Relaxed crystal structures

SrLaH5 (P4/mmm), relaxed in r2SCAN:
{"group": "P4/mmm", "cell": {"a": 4.085, "c": 5.621}, "sites": [["La", "1a", 0, 0, 0], ["Sr", "1d", 0.5, 0.5, 0.5], ["H", "4i", 0, 0.5, 0.2185], ["H", "1b", 0, 0, 0.5]]}

SrLaH5 (P4/mmm), relaxed in r2SCAN:
{"group": "P4/mmm", "cell": {"a": 3.888, "c": 6}, "sites": [["La", "1a", 0, 0, 0], ["Sr", "1d", 0.5, 0.5, 0.5], ["H", "4i", 0, 0.5, 0.2565], ["H", "1c", 0.5, 0.5, 0]]}

SrLaH5 (C2/m), relaxed in r2SCAN:
{"group": "C2/m", "cell": {"a": 13.281, "b": 4.029, "c": 7.059, "beta": 100.22}, "sites": [["Sr", "4i", 0.1312, 0, 0.3773], ["La", "4i", 0.3632, 0, 0.1184], ["H", "4i", 0.0599, 0, 0.6997], ["H", "4i", 0.166, 0, 0.0563], ["H", "4i", 0.248, 0, 0.7963], ["H", "4i", 0.3248, 0, 0.4341], ["H", "4i", 0.4495, 0, 0.8274]]}

SrLaH5 (Cc), relaxed in r2SCAN:
{"group": "Cc", "cell": {"a": 8.133, "b": 8.144, "c": 6.867, "beta": 125.98}, "sites": [["La", "4a", 0.125, 0.1179, 0], ["Sr", "4a", 0.588, 0.1235, -0.0609], ["H", "4a", 0.8311, 0.397, 0.9529], ["H", "4a", -0.0334, 0.104, 0.2113], ["H", "4a", 0.203, 0.8622, 0.2138], ["H", "4a", 0.2519, 0.3781, 0.2178], ["H", "4a", 0.487, 0.1509, 0.2215]]}

SrAcH5 (I41md), relaxed in r2SCAN:
{"group": "I4_1md", "cell": {"a": 5.865, "c": 11.495}, "sites": [["Sr", "4a", 0, 0, 0], ["Ac", "4a", 0, 0, 0.4704], ["H", "4a", 0, 0, 0.243], ["H", "16c", 0.2189, 0.2544, 0.8612]]}

Sr2La3H13 (C2), relaxed in r2SCAN:
{"group": "C2", "cell": {"a": 12.572, "b": 5.59, "c": 8.878, "beta": 133.79}, "sites": [["Sr", "4c", 0.1904, 0, 0.5973], ["La", "2a", 0, 0.008, 0], ["La", "4c", 0.1048, 0.4962, 0.8246], ["H", "2a", 0, 0.4754, 0], ["H", "2b", 0, 0.2901, 0.5], ["H", "2b", 0, 0.7087, 0.5], ["H", "4c", 0.1024, 0.7494, 0.3001], ["H", "4c", 0.1072, 0.2508, 0.3075], ["H", "4c", 0.1154, 0.0116, 0.8327], ["H", "4c", 0.2063, 0.7755, 0.1184], ["H", "4c", 0.2122, 0.2228, 0.1256]]}

SrH2 (Pnma), relaxed in r2SCAN:
{"group": "Pnma", "cell": {"a": 6.346, "b": 3.841, "c": 7.3}, "sites": [["Sr", "4c", 0.2392, 0.25, 0.112], ["H", "4c", 0.355, 0.25, 0.4282], ["H", "4c", 0.9732, 0.25, 0.6776]]}
